Relaxed surfaces of Gd2BiO2 (I4/mmm)

Miller indices refer to the conventional cell with roughly a = 3.9 Å, c = 13.6 Å. A slab's termination, or an adsorbate's site, needn't be the most stable one. Unless it was free, the lattice is the bulk crystal's, which may come from another functional.

A (103) slab with N added as an adsorbate (6 Bi, 12 Gd, 1 N and 12 O atoms, net moment 0.1 μB), relaxed in RPBE with the first 18 atoms held:
31
Lattice="7.9364 0 0 1.987 9.1591 0 0 0 22.92" pbc="T T F"
O 1.982 0.02 6.407
O 5.95 0.02 6.407
Gd 3.968 0.864 7.106
Gd 7.936 0.864 7.106
Bi 1.981 3.888 7.239
Bi 5.949 3.888 7.239
Gd 3.968 7.065 7.28
Gd 7.936 7.065 7.28
O 1.984 7.922 7.934
O 5.952 7.922 7.934
O 3.967 6.666 9.468
O 7.935 6.666 9.468
Bi 1.981 1.423 10.21
Bi 5.949 1.423 10.21
Gd 3.966 4.476 10.169
Gd 7.935 4.476 10.169
Gd 1.983 7.529 10.251
Gd 5.951 7.529 10.251
O 2.005 5.374 10.957
O 5.923 5.39 10.961
O 3.971 3.864 12.341
O 7.921 4.18 12.527
Bi 7.984 8.481 12.879
Gd 2.154 4.945 13.19
Gd 5.757 4.997 13.202
Bi 3.899 8.329 13.282
Gd 3.996 1.984 13.44
Gd 7.89 2.185 13.388
N 3.938 6.263 13.832
O 2.008 2.823 14.095
O 5.9 2.912 14.151

A (103) slab (6 Bi, 12 Gd and 12 O atoms), relaxed in RPBE with the first 18 atoms held:
30
Lattice="7.9364 0 0 1.987 9.1591 0 0 0 22.92" pbc="T T F"
O 1.982 0.02 6.407
O 5.95 0.02 6.407
Gd 3.968 0.864 7.106
Gd 7.936 0.864 7.106
Bi 1.981 3.888 7.239
Bi 5.949 3.888 7.239
Gd 3.968 7.065 7.28
Gd 7.936 7.065 7.28
O 1.984 7.922 7.934
O 5.952 7.922 7.934
O 3.967 6.666 9.468
O 7.935 6.666 9.468
Bi 1.981 1.423 10.21
Bi 5.949 1.423 10.21
Gd 3.966 4.476 10.169
Gd 7.935 4.476 10.169
Gd 1.983 7.529 10.251
Gd 5.951 7.529 10.251
O 1.982 5.34 10.954
O 5.95 5.34 10.954
O 3.965 4.081 12.483
O 7.933 4.083 12.483
Gd 1.981 4.929 13.142
Gd 5.949 4.931 13.143
Bi 3.966 8.107 13.194
Bi 7.938 8.107 13.193
Gd 3.963 1.978 13.295
Gd 7.93 1.978 13.294
O 1.981 2.816 14.001
O 5.948 2.818 14.003

A (103) slab with H added as an adsorbate (6 Bi, 12 Gd, 1 H and 12 O atoms), relaxed in RPBE with the first 18 atoms held:
31
Lattice="7.9364 0 0 1.987 9.1591 0 0 0 22.92" pbc="T T F"
O 1.982 0.02 6.407
O 5.95 0.02 6.407
Gd 3.968 0.864 7.106
Gd 7.936 0.864 7.106
Bi 1.981 3.888 7.239
Bi 5.949 3.888 7.239
Gd 3.968 7.065 7.28
Gd 7.936 7.065 7.28
O 1.984 7.922 7.934
O 5.952 7.922 7.934
O 3.967 6.666 9.468
O 7.935 6.666 9.468
Bi 1.981 1.423 10.21
Bi 5.949 1.423 10.21
Gd 3.966 4.476 10.169
Gd 7.935 4.476 10.169
Gd 1.983 7.529 10.251
Gd 5.951 7.529 10.251
O 1.97 5.372 10.979
O 5.963 5.372 10.98
O 7.934 4.014 12.399
O 3.966 4.216 12.572
Bi 7.914 8.523 12.822
Bi 3.978 8.468 12.911
Gd 1.858 4.997 13.208
Gd 6.075 5.001 13.211
Gd 7.932 2.058 13.439
Gd 3.965 2.169 13.384
O 1.965 2.938 14.102
O 5.967 2.938 14.108
H 7.94 5.726 14.428

A (103) slab with C added as an adsorbate (6 Bi, 1 C, 12 Gd and 12 O atoms), relaxed in RPBE with the first 18 atoms held:
31
Lattice="7.9364 0 0 1.987 9.1591 0 0 0 22.92" pbc="T T F"
O 1.982 0.02 6.407
O 5.95 0.02 6.407
Gd 3.968 0.864 7.106
Gd 7.936 0.864 7.106
Bi 1.981 3.888 7.239
Bi 5.949 3.888 7.239
Gd 3.968 7.065 7.28
Gd 7.936 7.065 7.28
O 1.984 7.922 7.934
O 5.952 7.922 7.934
O 3.967 6.666 9.468
O 7.935 6.666 9.468
Bi 1.981 1.423 10.21
Bi 5.949 1.423 10.21
Gd 3.966 4.476 10.169
Gd 7.935 4.476 10.169
Gd 1.983 7.529 10.251
Gd 5.951 7.529 10.251
O 1.981 5.276 10.856
O 5.953 5.373 10.958
O 3.976 4.203 12.509
O 7.92 4.168 12.492
C 1.984 7.498 12.866
Gd 5.96 5.033 13.143
Gd 1.969 5.094 13.07
Bi 4.057 8.355 13.128
Bi 7.848 8.348 13.156
Gd 7.946 2.099 13.343
Gd 3.942 2.156 13.382
O 1.965 2.91 14.088
O 5.956 2.976 14.079

A (103) slab with C added as an adsorbate (6 Bi, 1 C, 12 Gd and 12 O atoms), relaxed in RPBE with the first 18 atoms held:
31
Lattice="7.9364 0 0 1.987 9.1591 0 0 0 22.92" pbc="T T F"
O 1.982 0.02 6.407
O 5.95 0.02 6.407
Gd 3.968 0.864 7.106
Gd 7.936 0.864 7.106
Bi 1.981 3.888 7.239
Bi 5.949 3.888 7.239
Gd 3.968 7.065 7.28
Gd 7.936 7.065 7.28
O 1.984 7.922 7.934
O 5.952 7.922 7.934
O 3.967 6.666 9.468
O 7.935 6.666 9.468
Bi 1.981 1.423 10.21
Bi 5.949 1.423 10.21
Gd 3.966 4.476 10.169
Gd 7.935 4.476 10.169
Gd 1.983 7.529 10.251
Gd 5.951 7.529 10.251
O 2.005 5.375 10.976
O 5.92 5.397 10.99
O 3.969 3.892 12.347
O 7.917 4.134 12.522
Bi 7.994 8.377 12.9
Gd 2.099 4.844 13.194
Gd 5.804 4.897 13.215
Gd 3.982 1.911 13.281
Gd 7.892 2.061 13.252
Bi 3.583 8.195 13.78
O 2.002 2.705 13.993
O 5.907 2.794 14.033
C 3.93 6.195 14.177

A (103) slab with C added as an adsorbate (6 Bi, 1 C, 12 Gd and 12 O atoms, net moment 1 μB), relaxed in RPBE with the first 18 atoms held:
31
Lattice="7.9364 0 0 1.987 9.1591 0 0 0 22.92" pbc="T T F"
O 1.982 0.02 6.407
O 5.95 0.02 6.407
Gd 3.968 0.864 7.106
Gd 7.936 0.864 7.106
Bi 1.981 3.888 7.239
Bi 5.949 3.888 7.239
Gd 3.968 7.065 7.28
Gd 7.936 7.065 7.28
O 1.984 7.922 7.934
O 5.952 7.922 7.934
O 3.967 6.666 9.468
O 7.935 6.666 9.468
Bi 1.981 1.423 10.21
Bi 5.949 1.423 10.21
Gd 3.966 4.476 10.169
Gd 7.935 4.476 10.169
Gd 1.983 7.529 10.251
Gd 5.951 7.529 10.251
O 1.974 5.313 10.953
O 5.956 5.347 11.011
C 7.302 8.99 11.895
O 3.995 3.913 12.417
O 7.925 3.973 12.464
Gd 4.029 1.727 13.13
Gd 2.018 4.703 13.122
Gd 7.953 1.809 13.2
Gd 5.936 4.728 13.16
Bi 3.562 7.823 13.458
Bi 8.29 7.882 13.656
O 1.988 2.583 13.901
O 5.96 2.629 13.941
